Relaxed structures: amorphous B53Si29La18 oxynitride with 24% N

A learned potential made each cell by melting and quenching, and DFT then relaxed it at 0 K.

A cell of the glass, with its volume free (B21La7N14O45Si12), relaxed in r2SCAN+rVV10:
99
Lattice="10.5271 0 0 0 10.5271 0 0 0 10.5271" pbc="T T T"
B 4.911 2.496 0.238
La 0.971 6.332 0.549
La 6.26 10.381 0.539
N 1.753 2.478 0.589
O 8.131 8.495 0.581
O 3.415 5.659 0.752
B 0.979 1.281 1.146
B 2.021 9.337 1.077
O 8.47 4.189 1.172
O 5.53 2.158 1.425
N 6.584 6.45 1.395
N 10.172 1.451 1.478
N 1.767 0.115 1.573
O 10.187 7.791 1.613
B 8.967 8.275 1.711
O 2.849 8.515 1.827
Si 7.419 5.033 2.004
B 3.83 5.254 2
O 7.976 0.475 2.189
Si 2.069 3.251 2.193
B 9.37 0.797 2.363
O 3.578 3.96 2.389
N 5.219 8.785 2.456
B 3.875 9.154 2.525
B 2.525 0.62 2.68
B 5.868 2.741 2.696
Si 5.636 7.18 2.666
N 0.999 4.417 2.78
N 6.494 3.986 2.931
O 4.405 6.088 2.907
N 8.338 8.534 3.016
O 2.319 1.899 3.118
O 8.484 5.744 3.168
O 3.555 10.375 3.176
O 9.636 0.432 3.691
Si 8.186 10.085 3.664
O 5.48 2.032 3.787
B 1.07 5.329 3.9
O 1.824 6.528 3.944
Si 8.082 7.135 3.945
La 9.103 3.411 4.053
O 6.453 6.966 4.115
O 7.257 10.342 4.879
La 5.018 4.173 5.001
N 0.19 5.079 5.097
O 9.019 7.305 5.219
La 5.031 0.21 5.265
Si 2.377 7.258 5.386
O 7.41 4.012 5.732
N 3.042 8.821 5.732
O 2.011 1.889 5.907
O 3.526 6.191 5.907
N 10.356 2.791 5.998
Si 10.181 6.471 5.971
B 0.529 4.007 6.137
B 0.699 1.694 6.243
O 4.287 2.368 6.244
O 0.971 7.342 6.264
O 0.373 0.454 6.821
B 3.088 1.841 6.849
O 6.004 8.676 6.887
B 2.747 9.644 6.865
O 3.379 0.339 7.101
O 1.394 4.432 7.156
Si 7.361 3.621 7.292
O 9.402 5.996 7.255
O 7.157 2.009 7.408
O 5.947 4.307 7.823
La 4.259 7.487 7.76
B 10.203 0.273 7.974
O 8.483 8.689 8.07
O 2.351 9.003 8.099
N 2.666 2.596 8.23
B 2.159 3.933 8.201
Si 6.882 8.975 8.195
O 8.463 4.129 8.345
O 6.678 0.022 8.58
O 9.355 1.021 8.618
B 7.108 1.34 8.6
B 9.681 8.449 8.685
O 0.069 9.52 8.653
Si 9.196 5.696 8.822
B 5.311 4.481 9.009
O 4.647 5.705 9.173
O 10.064 7.283 9.222
B 1.565 9.583 9.164
O 2.458 4.81 9.28
O 1.766 0.433 9.438
O 7.822 6.185 9.577
N 6.093 8.269 9.557
Si 2.636 1.77 9.715
O 10.315 4.939 9.735
O 7.113 1.878 9.851
B 3.709 4.921 10.043
La 9.409 2.802 10.136
N 4.771 3.768 10.129
O 4.179 1.373 10.276
O 1.683 8.783 10.378
Si 7.094 7.287 10.499

A cell of the glass, with its volume free (B21La7N14O43Si11), relaxed in r2SCAN+rVV10:
96
Lattice="10.4522 0 0 0 10.4522 0 0 0 10.4522" pbc="T T T"
La 7.487 4.499 0.244
O 2.933 0.984 0.301
B 2.62 5.155 0.633
O 2.147 8.561 0.674
O 7.327 9.936 0.774
O 5.242 2.345 0.95
O 2.224 3.904 1.05
La 0.997 0.331 1.371
O 2.569 6.307 1.351
B 1.733 7.429 1.431
O 6.807 6.474 1.616
La 8.635 8.06 1.729
N 5.094 9.763 1.827
B 6.463 10.106 1.821
B 1.098 3.679 1.883
O 5.297 4.713 1.866
O 0.38 4.838 2.07
Si 5.076 3.163 2.339
O 7.968 3.717 2.271
B 5.805 5.958 2.323
N 0.582 7.464 2.256
N 0.698 2.447 2.426
B 4.337 9.091 2.602
O 9.404 10.153 2.883
O 7.023 0.04 3.052
B 7.571 2.773 3.126
O 3.694 2.87 3.084
Si 0.343 6.037 3.142
B 8.338 0.489 3.186
O 6.204 2.649 3.422
O 5.279 6.524 3.441
N 3.586 8.316 3.46
O 1.667 9.878 3.527
N 8.532 1.828 3.669
O 9.217 6.022 3.718
Si 10.154 2.422 3.791
B 4.199 7.111 3.989
B 2.329 8.861 4.084
B 3.715 2.587 4.43
N 10.175 3.924 4.571
N 1.329 5.71 4.572
B 9.177 4.992 4.653
O 8.263 8.349 4.759
O 0.387 1.408 4.944
N 3.285 1.349 4.975
B 1.025 4.352 5.025
B 2.161 6.789 5.043
O 3.58 6.531 5.096
N 1.776 8.126 5.222
La 10.236 9.474 5.297
N 4.256 3.611 5.362
O 5.622 8.75 5.616
Si 1.827 1.687 5.709
N 1.849 3.466 5.815
N 8.491 4.96 5.896
Si 7.232 8.63 5.943
La 5.392 0.745 5.969
B 5.504 3.912 6.049
O 5.782 5.303 6.075
B 3.169 3.993 6.161
O 7.589 10.095 6.596
Si 7.216 5.677 6.734
N 6.227 2.94 6.779
O 1.586 0.648 7.01
B 9.399 4.574 7.006
O 7.17 7.277 6.963
La 4.467 7.665 7.275
O 3.689 9.968 7.273
O 3.351 4.699 7.365
O 9.706 3.33 7.472
O 9.803 5.712 7.68
O 9.858 9.098 7.74
B 2.411 10.186 7.688
B 6.891 3.338 7.963
O 7.15 4.81 8.16
O 6.079 8.97 8.602
O 1.592 3.232 8.704
Si 3.02 3.946 8.789
N 1.892 9.406 8.846
Si 0.001 3.054 8.941
La 8.113 0.17 9.016
O 7.292 2.61 9.029
Si 0.286 8.746 9.031
O 4.111 2.803 9.12
Si 9.927 5.986 9.286
O 0.629 7.127 9.317
B 5.147 9.584 9.336
O 5.242 0.5 9.524
O 10.013 1.69 9.618
O 4.085 8.761 9.735
O 10.059 4.415 9.841
O 3.151 5.217 9.806
B 2.744 8.949 9.927
O 8.684 6.504 10.157
Si 4.288 1.622 10.263
O 9.92 9.311 10.336

A cell of the glass, with its volume free (B21La7N14O45Si12), relaxed in r2SCAN+rVV10:
99
Lattice="10.7693 0 0 0 10.7693 0 0 0 10.7693" pbc="T T T"
B 6.04 8.019 0.164
N 9.06 0.53 0.61
N 6.938 2.002 0.781
O 0.298 7.373 0.803
N 6.696 7.326 1.086
B 10.484 0.654 1.163
B 7.816 0.855 1.23
O 0.126 2.125 1.16
O 4.38 3.167 1.199
La 3.65 9.642 1.216
O 2.764 1.177 1.282
B 7.287 3.295 1.285
O 8.6 3.695 1.406
B 5.06 4.333 1.423
La 8.848 6.246 1.377
O 6.435 4.362 1.464
O 4.375 5.493 1.629
B 1.421 7.495 1.593
O 2.181 6.369 1.73
Si 3.928 1.897 2.121
Si 10.005 3.133 2.057
B 3.114 5.493 2.167
O 1.772 8.662 2.184
O 7.467 0.133 2.312
O 4.936 0.618 2.316
O 10.658 4.547 2.44
B 6.556 7.888 2.427
O 0.046 0.184 2.587
N 5.632 8.921 2.686
O 2.728 4.577 3.103
Si 6.111 10.458 3.127
O 7.567 7.301 3.329
N 9.555 2.132 3.35
O 10.156 7.381 3.523
B 10.494 1.071 3.618
O 3.826 2.478 3.634
B 3.406 3.768 4.172
B 9.072 2.923 4.449
La 0.822 5.291 4.435
Si 8.788 7.369 4.459
La 0.701 9.116 4.49
O 6.194 0.171 4.62
N 7.856 3.599 4.64
O 2.287 7.203 4.654
O 4.436 4.462 4.916
N 0.238 1.026 4.978
O 9.109 5.879 5.165
O 2.436 3.659 5.292
La 5.993 2.254 5.393
N 10.08 3.354 5.542
N 8.836 8.558 5.615
Si 8.725 4.433 5.836
B 0.044 2.196 5.897
B 1.14 0.646 6.137
B 3.548 4.317 6.121
Si 2.728 7.176 6.222
O 6.291 7.456 6.29
O 1.852 10.334 6.296
O 4.331 1.029 6.612
O 7.781 1.487 6.843
O 1.207 7.726 6.781
O 3.78 8.197 6.812
Si 7.643 8.371 6.772
N 2.946 5.566 6.859
O 0.833 1.762 6.984
N 4.304 3.395 7.136
O 8.405 4.686 7.379
B 6.463 6.649 7.409
B 3.953 2.012 7.48
O 7.071 9.738 7.485
O 5.722 5.595 7.824
Si 7.738 0.394 7.981
La 4.224 9.968 7.997
O 10.292 6.389 8.127
N 7.671 7.142 8.071
B 2.833 5.628 8.312
Si 0.778 7.38 8.313
Si 4.937 4.314 8.411
Si 8.778 5.938 8.413
O 3.461 1.623 8.691
O 9.095 0.043 8.849
O 2.016 6.522 8.942
O 6.575 0.874 9.101
O 3.599 4.865 9.193
O 8.381 2.754 9.432
O 5.837 3.456 9.444
N 0.435 8.606 9.421
O 10.632 3.547 9.535
B 9.323 3.736 9.587
Si 6.887 2.288 9.846
O 8.779 5.08 9.822
O 2.497 9.935 9.826
B 1.136 9.787 9.905
La 1.641 2.148 9.97
B 9.607 0.167 10.116
O 5.257 8.726 10.216
N 0.28 0.044 10.522
O 9.082 7.84 10.495
B 10.381 8.024 10.492

A cell of the glass, with its volume free (B22La8N14O46Si11), relaxed in r2SCAN+rVV10:
101
Lattice="10.7246 0 0 0 10.7246 0 0 0 10.7246" pbc="T T T"
O 3.976 4.774 0.124
B 0.656 0.352 0.332
O 10.342 10.028 0.261
La 10.236 4.265 0.391
B 2.294 7.38 0.494
O 7.842 3.552 0.642
O 7.309 7.431 0.562
O 10.705 1.574 0.836
B 4.346 5.759 0.982
N 3.618 6.996 1.173
N 1.899 10.67 1.16
O 1.325 8.012 1.411
O 1.569 3.703 1.55
N 5.681 5.634 1.585
O 9.572 5.988 1.826
B 6.539 6.904 1.813
B 9.986 1.537 1.984
Si 7.757 2.844 2.078
La 9.483 8.37 2.101
O 7.249 1.306 2.25
B 4.203 7.9 2.162
Si 1.903 9.353 2.187
N 5.625 8.031 2.317
O 9.406 2.748 2.373
N 9.692 0.36 2.789
N 3.359 8.855 2.85
B 8.777 5.808 2.947
Si 2.215 3.465 2.997
N 7.458 6.353 2.983
O 3.006 2.028 3.053
N 7.567 9.398 3.088
O 6.939 3.673 3.185
Si 6.231 5.136 3.152
Si 7.989 0.263 3.279
B 6.22 8.943 3.339
O 3.285 4.655 3.354
O 0.843 9.67 3.417
B 10.687 10.671 3.771
O 9.427 5.277 4.072
B 3.608 1.494 4.189
O 1.16 3.467 4.252
O 10.085 7.548 4.395
Si 3.835 9.388 4.381
O 5.254 5.194 4.467
N 5.495 9.311 4.549
O 3.217 0.176 4.579
B 3.94 4.8 4.577
B 10.303 6.21 4.564
O 7.962 0.771 4.834
O 4.401 2.116 5.046
O 10.62 0.335 5.068
O 0.747 5.874 5.253
Si 1.45 4.411 5.553
O 3.002 8.55 5.561
N 3.157 4.579 5.792
Si 9.194 0.598 5.9
La 0.395 8.298 6.5
La 6.874 8.998 6.554
O 9.051 9.888 6.636
O 9.246 1.965 6.74
O 4.815 6.954 6.71
O 0.795 3.788 6.868
La 4.052 0.869 6.984
Si 3.591 8.048 7.02
B 3.693 4.085 7.071
O 1.834 10.472 7.419
O 9.673 6.536 7.488
O 6.525 0.437 7.603
O 3.334 2.935 7.71
O 7.04 3.597 7.718
O 4.513 9.234 7.688
O 4.613 4.823 7.799
B 4.945 6.153 7.834
N 2.301 7.344 7.833
Si 8.422 2.838 7.866
B 0.268 3.871 8.113
B 9.196 5.559 8.243
N 9.548 4.111 8.322
B 1.228 10.48 8.599
B 7.056 0.779 8.811
O 0.196 9.443 8.753
O 7.33 8.462 8.863
O 8.117 1.633 9.009
O 5.395 6.611 9.02
O 0.982 3.747 9.25
B 2.191 7.345 9.231
O 8.32 5.903 9.362
N 1.482 0.558 9.77
La 6.234 4.374 9.813
Si 8.087 7.461 9.842
B 10.285 9.191 9.928
O 6.384 0.264 9.967
O 2.725 8.367 10.076
La 5.172 8.748 10.132
B 5.174 0.974 10.241
O 5.202 2.327 10.195
O 1.655 6.486 10.218
O 9.587 8.025 10.175
La 2.848 2.901 10.276
N 3.995 0.221 10.357
B 2.63 0.116 10.648

A cell of the glass, with its volume free (B21La7N14O45Si12), relaxed in r2SCAN+rVV10:
99
Lattice="10.7699 0 0 0 10.7699 0 0 0 10.7699" pbc="T T T"
B 1.898 8.829 0.204
O 0.316 4.715 0.429
Si 7.155 6.017 0.45
B 3.214 0.98 0.503
O 8.303 10.288 0.572
O 3.406 5.168 0.821
O 3.144 8.799 0.865
O 0.836 9.367 0.963
La 6.142 10.529 1.223
O 7.205 7.468 1.265
O 6.577 4.876 1.42
O 3.994 1.121 1.508
B 0.88 5.096 1.61
O 0.959 6.441 1.841
O 9.623 8.128 2.066
B 3.619 8.521 2.131
O 10.069 2.853 2.418
Si 0.068 9.149 2.356
Si 8.114 7.896 2.546
B 0.697 2.872 2.583
N 1.311 4.16 2.588
La 4.75 5.02 2.733
O 3.216 7.279 2.756
N 4.544 9.309 2.845
O 1.325 1.735 3.042
O 7.554 9.35 3.013
O 10.408 10.518 3.075
Si 1.661 7.013 3.219
O 5.431 2.919 3.337
B 6.578 2.199 3.537
O 1.016 8.454 3.492
N 6.391 0.792 3.637
O 7.795 2.823 3.597
O 8.065 6.849 3.789
B 1.859 4.537 3.896
O 5.714 7.061 3.896
La 3.81 1.311 4.036
Si 9.344 2.986 3.957
Si 0.416 0.754 4.086
Si 5.009 8.52 4.282
Si 7.176 10.266 4.331
N 2.854 3.709 4.446
B 6.898 6.384 4.409
N 1.544 5.885 4.465
O 10.054 1.71 4.726
O 9.689 4.251 4.827
O 1.55 0.202 5.079
O 6.125 9.339 5.143
N 6.818 5.313 5.283
O 3.757 8.531 5.342
O 8.476 10.387 5.296
B 3.209 4.021 5.769
Si 1.449 6.078 6.217
B 3.61 7.398 6.178
N 4.548 3.636 6.286
Si 5.529 5.152 6.388
N 4.512 6.426 6.387
O 4.026 0.9 6.575
B 8.562 10.611 6.633
N 2.29 4.671 6.722
O 2.267 7.456 6.684
La 8.85 5.027 6.84
O 0.067 6.275 6.997
La 2.189 10.19 7.215
O 9.804 10.612 7.203
Si 4.459 2.273 7.338
O 7.423 0.103 7.368
N 6.328 4.89 7.928
Si 2.976 4.303 8.211
O 8.61 7.07 8.233
N 5.847 2.351 8.333
O 3.16 2.687 8.283
B 6.734 3.502 8.253
B 6.778 10.171 8.343
B 10.248 0.456 8.391
N 0.795 0.858 8.457
O 8.055 3.307 8.475
O 6.99 8.835 8.508
B 8.214 8.236 8.722
O 10.477 4.252 9.035
B 5.545 5.489 9.03
N 4.151 5.16 9.147
O 5.967 0.059 9.255
B 6.205 1.473 9.414
O 9.38 0.538 9.507
B 1.401 1.41 9.642
O 2.011 4.659 9.573
La 10.586 6.71 9.579
O 9.144 8.915 9.558
O 1.653 8.322 9.757
B 0.714 3.938 9.965
O 6.11 6.275 9.994
N 2.522 0.731 10.197
B 8.937 10.176 10.196
O 0.854 2.548 10.319
B 3.313 5.094 10.309
O 6.739 1.853 10.588
La 8.9 3.155 10.636
O 8.618 5.583 10.707

A cell of the glass, with its volume free (B22La7N15O45Si12), relaxed in r2SCAN+rVV10:
101
Lattice="10.7636 0 0 0 10.7636 0 0 0 10.7636" pbc="T T T"
La 7.246 2.553 0.052
Si 0.336 6.955 0.084
O 3.038 4.758 0.181
N 9.071 0.91 0.336
N 0.371 8.656 0.379
O 9.435 4.014 0.503
O 7.221 7.252 0.605
La 3.169 2.417 0.71
B 10.727 3.55 0.682
N 1.919 0.22 0.842
O 3.179 7.248 0.981
Si 5.239 0.016 1.278
B 10.141 9.099 1.323
Si 3.381 5.718 1.446
O 5.105 9.221 1.399
O 5.479 3.322 1.452
O 0.687 6.11 1.46
O 8.991 8.468 1.638
O 6.693 0.639 1.74
B 9.368 0.632 1.656
B 8.019 7.505 1.688
O 0.574 3.756 1.941
O 4.924 5.6 1.945
B 1.203 10.742 2.003
B 5.735 4.493 2.084
B 1.145 5.001 2.113
N 10.401 10.383 2.061
O 4.295 0.624 2.533
N 8.651 1.308 2.786
O 6.873 4.737 2.824
N 2.43 5.125 2.822
La 3.372 8.769 2.81
O 7.783 6.956 2.911
B 7.276 0.929 2.961
N 1.563 10.467 3.343
B 6.91 6.013 3.397
B 0.079 10.233 3.592
B 9.487 1.612 3.902
Si 4.76 0.818 4.124
N 6.505 0.738 4.207
O 10.39 0.681 4.325
O 4.155 2.363 4.3
O 10.482 9.03 4.262
Si 2.296 4.663 4.506
O 6.156 6.274 4.482
O 9.379 2.73 4.699
O 1.531 3.251 4.663
N 4.548 8.166 4.797
O 1.31 5.878 5.089
B 5.472 7.214 5.239
N 3.918 10.571 5.153
La 1.868 1.163 5.26
B 7.041 0.398 5.512
B 4.24 3.074 5.531
N 3.715 4.483 5.529
Si 9.918 8.687 5.714
B 4.098 9.215 5.704
O 8.306 8.864 5.762
B 0.253 6.026 5.909
O 8.191 0.91 6.026
O 10.371 7.204 6.121
Si 9.176 2.168 6.204
O 6.492 10.205 6.404
O 5.776 7.146 6.615
N 4.567 2.321 6.67
O 10.515 4.948 6.655
B 3.904 5.165 6.806
B 7.435 9.222 6.756
O 10.545 1.546 6.943
O 10.499 9.726 6.855
O 3.761 9.064 7.04
O 8.544 3.277 7.138
O 7.893 5.721 7.238
Si 9.116 4.739 7.512
O 2.949 5.877 7.46
N 5.137 4.828 7.639
Si 6.342 6.022 7.64
Si 10.223 0.18 7.875
O 7.557 8.699 7.999
Si 4.89 3.191 8.104
La 4.524 0.206 8.175
O 8.812 0.561 8.67
La 1.56 4.424 8.811
B 6.504 8.359 8.848
O 6.123 2.496 8.867
O 3.495 2.897 9.002
O 9.69 4.665 9.007
N 6.359 6.905 9.145
La 3.584 7.559 9.184
O 5.567 9.21 9.236
N 0.165 0.076 9.4
O 2.541 9.573 9.396
O 1.318 6.587 9.617
B 9.6 0.51 9.882
O 7.62 5.133 10.261
B 9.108 5.099 10.315
B 7.072 6.424 10.307
Si 1.322 10.004 10.361
O 0.762 3.03 10.495
O 9.595 6.415 10.57
O 4.868 0.849 10.713
